Relaxed structures from a DFT study of TaH adsorbed on N-terminated ε-TaN(10-11)

They can include metastable forms and reference structures, such as a clean host or a free molecule. Learned potentials proposed many of the starting structures, and made any amorphous part.

A slab (HN48Ta49), relaxed in rev-vdW-DF2 with the first 56 atoms held:
98
Lattice="10.7408 0 0 0 10.4199 0 0 0 25" pbc="T T F"
N 3.712 1.023 6
N 9.083 3.628 6
N 3.712 6.233 6
N 9.083 8.838 6
Ta 5.541 0 6.553
Ta 0.17 2.605 6.553
Ta 5.541 5.21 6.553
Ta 0.17 7.815 6.553
Ta 2.224 0 6.961
N 7.594 0.559 6.961
Ta 7.594 2.605 6.961
N 2.224 3.164 6.961
Ta 2.224 5.21 6.961
N 7.594 5.769 6.961
Ta 7.594 7.815 6.961
N 2.224 8.374 6.961
Ta 9.648 0 7.369
Ta 4.277 2.605 7.369
Ta 9.648 5.21 7.369
Ta 4.277 7.815 7.369
N 0.735 1.023 7.922
N 6.106 3.628 7.922
N 0.735 6.233 7.922
N 6.106 8.838 7.922
N 5.292 1.023 8.447
N 10.662 3.628 8.447
N 5.292 6.233 8.447
N 10.662 8.838 8.447
Ta 7.12 0 9
Ta 1.75 2.605 9
Ta 7.12 5.21 9
Ta 1.75 7.815 9
Ta 3.803 0 9.408
N 9.174 0.559 9.408
Ta 9.174 2.605 9.408
N 3.803 3.164 9.408
Ta 3.803 5.21 9.408
N 9.174 5.769 9.408
Ta 9.174 7.815 9.408
N 3.803 8.374 9.408
Ta 0.486 0 9.816
Ta 5.857 2.605 9.816
Ta 0.486 5.21 9.816
Ta 5.857 7.815 9.816
N 2.315 1.023 10.369
N 7.685 3.628 10.369
N 2.315 6.233 10.369
N 7.685 8.838 10.369
N 6.872 1.023 10.894
N 1.501 3.628 10.894
N 6.872 6.233 10.894
N 1.501 8.838 10.894
Ta 8.7 0 11.447
Ta 3.33 2.605 11.447
Ta 8.7 5.21 11.447
Ta 3.33 7.815 11.447
Ta 0.028 2.579 11.85
Ta 0.014 7.802 11.85
N 5.39 8.38 11.84
N 0.011 0.54 11.861
N 5.385 3.165 11.86
Ta 5.394 5.207 11.869
N 0.01 5.76 11.851
Ta 5.387 10.416 11.857
Ta 2.065 0.003 12.267
Ta 7.443 2.606 12.271
Ta 2.061 5.204 12.267
Ta 7.443 7.803 12.265
N 3.898 1.025 12.807
N 9.289 3.614 12.788
N 3.884 6.233 12.79
N 9.266 8.83 12.796
N 8.412 0.997 13.339
N 3.053 3.619 13.35
N 8.433 6.189 13.342
N 3.027 8.822 13.339
Ta 4.975 2.646 13.941
Ta 10.36 5.189 13.922
Ta 4.907 7.848 13.88
Ta 10.352 10.4 13.94
Ta 6.856 0.041 14.302
N 1.63 0.574 14.325
Ta 1.507 2.589 14.269
N 7.03 3.192 14.338
Ta 6.906 5.206 14.307
N 1.628 5.769 14.343
Ta 1.48 7.791 14.272
N 6.981 8.418 14.266
Ta 3.725 0.038 14.607
Ta 9.101 2.626 14.594
Ta 3.714 5.278 14.598
Ta 9.046 7.769 14.671
N 0.009 8.763 15.146
N 5.366 1.026 15.162
N 0.016 3.562 15.161
N 5.372 6.255 15.347
Ta 6.551 7.64 16.093
H 8.396 7.921 16.484

A slab (HN48Ta49), relaxed in rev-vdW-DF2 with the first 56 atoms held:
98
Lattice="10.7408 0 0 0 10.4199 0 0 0 25" pbc="T T F"
N 3.712 1.023 6
N 9.083 3.628 6
N 3.712 6.233 6
N 9.083 8.838 6
Ta 5.541 0 6.553
Ta 0.17 2.605 6.553
Ta 5.541 5.21 6.553
Ta 0.17 7.815 6.553
Ta 2.224 0 6.961
N 7.594 0.559 6.961
Ta 7.594 2.605 6.961
N 2.224 3.164 6.961
Ta 2.224 5.21 6.961
N 7.594 5.769 6.961
Ta 7.594 7.815 6.961
N 2.224 8.374 6.961
Ta 9.648 0 7.369
Ta 4.277 2.605 7.369
Ta 9.648 5.21 7.369
Ta 4.277 7.815 7.369
N 0.735 1.023 7.922
N 6.106 3.628 7.922
N 0.735 6.233 7.922
N 6.106 8.838 7.922
N 5.292 1.023 8.447
N 10.662 3.628 8.447
N 5.292 6.233 8.447
N 10.662 8.838 8.447
Ta 7.12 0 9
Ta 1.75 2.605 9
Ta 7.12 5.21 9
Ta 1.75 7.815 9
Ta 3.803 0 9.408
N 9.174 0.559 9.408
Ta 9.174 2.605 9.408
N 3.803 3.164 9.408
Ta 3.803 5.21 9.408
N 9.174 5.769 9.408
Ta 9.174 7.815 9.408
N 3.803 8.374 9.408
Ta 0.486 0 9.816
Ta 5.857 2.605 9.816
Ta 0.486 5.21 9.816
Ta 5.857 7.815 9.816
N 2.315 1.023 10.369
N 7.685 3.628 10.369
N 2.315 6.233 10.369
N 7.685 8.838 10.369
N 6.872 1.023 10.894
N 1.501 3.628 10.894
N 6.872 6.233 10.894
N 1.501 8.838 10.894
Ta 8.7 0 11.447
Ta 3.33 2.605 11.447
Ta 8.7 5.21 11.447
Ta 3.33 7.815 11.447
Ta 0.03 2.579 11.848
N 5.388 8.381 11.836
N 0.011 0.54 11.861
N 5.384 3.162 11.858
Ta 5.396 5.204 11.866
N 0.012 5.764 11.853
Ta 0.011 7.807 11.857
Ta 5.386 10.415 11.85
Ta 2.062 0.003 12.267
Ta 7.446 2.605 12.265
Ta 2.065 5.207 12.271
Ta 7.439 7.808 12.271
N 3.894 1.023 12.805
N 9.291 3.611 12.785
N 3.894 6.234 12.793
N 9.262 8.838 12.8
N 8.416 1.001 13.34
N 8.438 6.181 13.34
N 3.024 8.826 13.334
N 3.05 3.617 13.351
Ta 4.971 2.648 13.936
Ta 10.363 5.183 13.925
Ta 4.907 7.868 13.879
Ta 10.352 10.39 13.939
Ta 6.848 0.048 14.268
N 1.625 0.576 14.323
Ta 1.51 2.587 14.269
N 7.029 3.177 14.333
Ta 6.919 5.185 14.295
N 1.641 5.778 14.337
Ta 1.495 7.789 14.283
N 6.981 8.421 14.279
Ta 3.724 0.036 14.607
Ta 9.101 2.636 14.593
Ta 3.747 5.275 14.595
Ta 9.073 7.755 14.664
N 5.372 1.026 15.147
N 0.019 3.565 15.161
N 0.004 8.748 15.16
N 5.393 6.273 15.343
Ta 6.563 7.661 16.123
H 6.46 8.312 17.826

A slab (HN48Ta49), relaxed in rev-vdW-DF2 with the first 56 atoms held:
98
Lattice="10.7408 0 0 0 10.4199 0 0 0 25" pbc="T T F"
N 3.712 1.023 6
N 9.083 3.628 6
N 3.712 6.233 6
N 9.083 8.838 6
Ta 5.541 0 6.553
Ta 0.17 2.605 6.553
Ta 5.541 5.21 6.553
Ta 0.17 7.815 6.553
Ta 2.224 0 6.961
N 7.594 0.559 6.961
Ta 7.594 2.605 6.961
N 2.224 3.164 6.961
Ta 2.224 5.21 6.961
N 7.594 5.769 6.961
Ta 7.594 7.815 6.961
N 2.224 8.374 6.961
Ta 9.648 0 7.369
Ta 4.277 2.605 7.369
Ta 9.648 5.21 7.369
Ta 4.277 7.815 7.369
N 0.735 1.023 7.922
N 6.106 3.628 7.922
N 0.735 6.233 7.922
N 6.106 8.838 7.922
N 5.292 1.023 8.447
N 10.662 3.628 8.447
N 5.292 6.233 8.447
N 10.662 8.838 8.447
Ta 7.12 0 9
Ta 1.75 2.605 9
Ta 7.12 5.21 9
Ta 1.75 7.815 9
Ta 3.803 0 9.408
N 9.174 0.559 9.408
Ta 9.174 2.605 9.408
N 3.803 3.164 9.408
Ta 3.803 5.21 9.408
N 9.174 5.769 9.408
Ta 9.174 7.815 9.408
N 3.803 8.374 9.408
Ta 0.486 0 9.816
Ta 5.857 2.605 9.816
Ta 0.486 5.21 9.816
Ta 5.857 7.815 9.816
N 2.315 1.023 10.369
N 7.685 3.628 10.369
N 2.315 6.233 10.369
N 7.685 8.838 10.369
N 6.872 1.023 10.894
N 1.501 3.628 10.894
N 6.872 6.233 10.894
N 1.501 8.838 10.894
Ta 8.7 0 11.447
Ta 3.33 2.605 11.447
Ta 8.7 5.21 11.447
Ta 3.33 7.815 11.447
N 5.391 8.39 11.836
Ta 5.386 0.004 11.854
N 0.009 0.541 11.863
Ta 0.027 2.579 11.85
N 5.384 3.167 11.854
Ta 5.394 5.207 11.867
N 0.015 5.759 11.855
Ta 0.015 7.804 11.853
Ta 7.451 7.803 12.248
Ta 2.058 0.002 12.268
Ta 7.441 2.599 12.274
Ta 2.069 5.204 12.272
N 3.895 1.027 12.806
N 9.286 3.609 12.79
N 3.893 6.242 12.79
N 9.268 8.835 12.789
N 8.447 6.183 13.336
N 3.029 8.832 13.334
N 8.396 0.981 13.353
N 3.057 3.62 13.358
Ta 4.98 2.642 13.936
Ta 10.37 5.184 13.925
Ta 4.911 7.873 13.877
Ta 10.34 10.395 13.942
N 6.983 8.39 14.202
N 1.619 0.578 14.324
Ta 1.507 2.591 14.266
N 7.026 3.192 14.335
Ta 6.909 5.205 14.296
N 1.649 5.781 14.341
Ta 1.492 7.795 14.282
Ta 6.871 0.03 14.413
Ta 3.712 0.055 14.604
Ta 9.099 2.62 14.594
Ta 3.762 5.304 14.597
Ta 9.065 7.753 14.66
N 5.328 1.056 15.181
N 0.016 3.563 15.16
N 0.002 8.75 15.159
N 5.432 6.289 15.335
Ta 6.621 7.785 16.055
H 6.89 9.693 16.227
